Relaxed surfaces of Sn3TeSe2 (Pnma)

Miller indices refer to the conventional cell with roughly a = 11.8 Å, b = 4.2 Å, c = 14.0 Å. A slab's termination, or an adsorbate's site, needn't be the most stable one. Unless it was free, the lattice is the bulk crystal's, which may come from another functional.

A (100) slab (8 Se, 12 Sn and 4 Te atoms), relaxed in r2SCAN+rVV10:
24
Lattice="4.2182 0 0 0 14.0336 0 0 0 23.4676" pbc="T T F"
Sn 1.055 7.557 7.237
Sn 1.055 12.019 7.273
Te 3.164 0.064 7.389
Sn 1.055 2.859 7.385
Se 3.164 4.681 7.628
Se 3.164 9.376 7.563
Se 1.055 11.73 9.969
Se 1.055 2.335 10.062
Te 1.055 7.068 10.077
Sn 3.164 0.507 10.296
Sn 3.164 5.016 10.319
Sn 3.164 9.912 10.266
Sn 1.055 9.018 13.148
Sn 1.055 4.122 13.202
Sn 1.055 13.527 13.171
Te 3.164 6.966 13.39
Se 3.164 11.699 13.406
Se 3.164 2.303 13.498
Se 1.055 9.353 15.839
Se 1.055 4.658 15.905
Sn 3.164 11.174 16.083
Te 1.055 13.97 16.078
Sn 3.164 2.015 16.195
Sn 3.164 6.477 16.231

A (301) slab (24 Se, 36 Sn and 12 Te atoms), relaxed in r2SCAN+rVV10 with the first 34 atoms held:
72
Lattice="4.2182 0 0 0 43.7046 0 0 0 28.5315" pbc="T T F"
Se 1.055 19.078 11.417
Te 3.164 29.143 12.125
Sn 3.164 39.333 12.109
Te 3.164 7.145 12.166
Sn 3.164 16.594 12.368
Sn 1.055 27.111 12.397
Te 1.055 14.561 12.64
Te 1.055 36.559 12.599
Sn 1.055 4.372 12.655
Se 3.164 24.626 13.348
Se 3.164 2.717 13.418
Sn 1.055 22.802 13.438
Sn 3.164 34.679 13.417
Sn 3.164 11.934 13.655
Sn 1.055 43.438 13.777
Se 1.055 10.123 13.858
Se 1.055 32.061 13.888
Se 3.164 41.83 14.643
Se 3.164 20.063 14.673
Sn 3.164 30.453 14.755
Sn 1.055 18.252 14.877
Sn 3.164 7.384 15.094
Se 1.055 27.469 15.114
Sn 1.055 39.211 15.114
Se 1.055 5.56 15.184
Te 3.164 15.625 15.892
Sn 3.164 25.814 15.876
Te 3.164 37.331 15.933
Sn 3.164 3.075 16.135
Sn 1.055 13.592 16.164
Te 1.055 1.043 16.406
Te 1.055 23.041 16.366
Sn 1.055 34.558 16.422
Se 3.164 11.108 17.115
Se 3.164 3.477 7.25
Sn 1.055 1.703 7.501
Te 3.164 42.644 8.235
Te 1.055 6.509 8.625
Sn 1.055 40.627 8.652
Sn 1.055 17.929 8.955
Sn 3.164 4.708 9.63
Se 3.164 16.271 9.62
Se 3.164 38.132 9.617
Sn 1.055 36.307 9.728
Sn 1.055 13.152 10.1
Se 1.055 1.854 10.232
Sn 1.055 8.566 10.724
Sn 3.164 0.172 10.897
Se 3.164 33.601 10.92
Se 3.164 11.558 10.954
Sn 1.055 31.796 11.166
Se 1.055 40.996 11.35
Sn 3.164 20.752 12.039
Sn 1.055 9.434 16.492
Se 3.164 32.895 17.182
Sn 3.164 42.095 17.365
Se 1.055 18.628 17.578
Sn 1.055 30.014 17.635
Se 1.055 40.29 17.612
Sn 3.164 21.62 17.807
Se 3.164 28.332 18.299
Sn 3.164 17.034 18.431
Sn 3.164 37.583 18.803
Se 1.055 13.915 18.911
Sn 1.055 25.478 18.902
Se 1.055 35.758 18.915
Sn 3.164 12.257 19.576
Te 3.164 23.677 19.907
Sn 3.164 33.264 19.88
Te 1.055 31.246 20.297
Sn 3.164 28.483 21.03
Se 1.055 26.709 21.281

A (001) slab (8 Se, 12 Sn and 4 Te atoms), relaxed in r2SCAN+rVV10:
24
Lattice="4.2182 0 0 0 11.7306 0 0 0 29.5731" pbc="T T F"
Sn 1.055 0.779 7.615
Se 1.055 10.154 8.907
Se 3.164 1.718 9.136
Sn 3.164 4.502 9.32
Sn 3.164 10.54 10.681
Te 3.164 7.643 11.062
Te 1.055 4.239 11.306
Sn 1.055 1.303 11.952
Sn 1.055 7.339 13.082
Se 1.055 10.059 13.603
Se 3.164 1.759 13.703
Sn 3.164 4.502 14.201
Sn 3.164 10.367 15.372
Se 3.164 7.624 15.87
Se 1.055 4.194 15.97
Sn 1.055 1.473 16.491
Sn 1.055 7.168 17.621
Te 1.055 10.104 18.267
Te 3.164 1.778 18.511
Sn 3.164 4.674 18.892
Sn 3.164 10.368 20.253
Se 3.164 7.584 20.438
Se 1.055 4.289 20.666
Sn 1.055 6.644 21.958
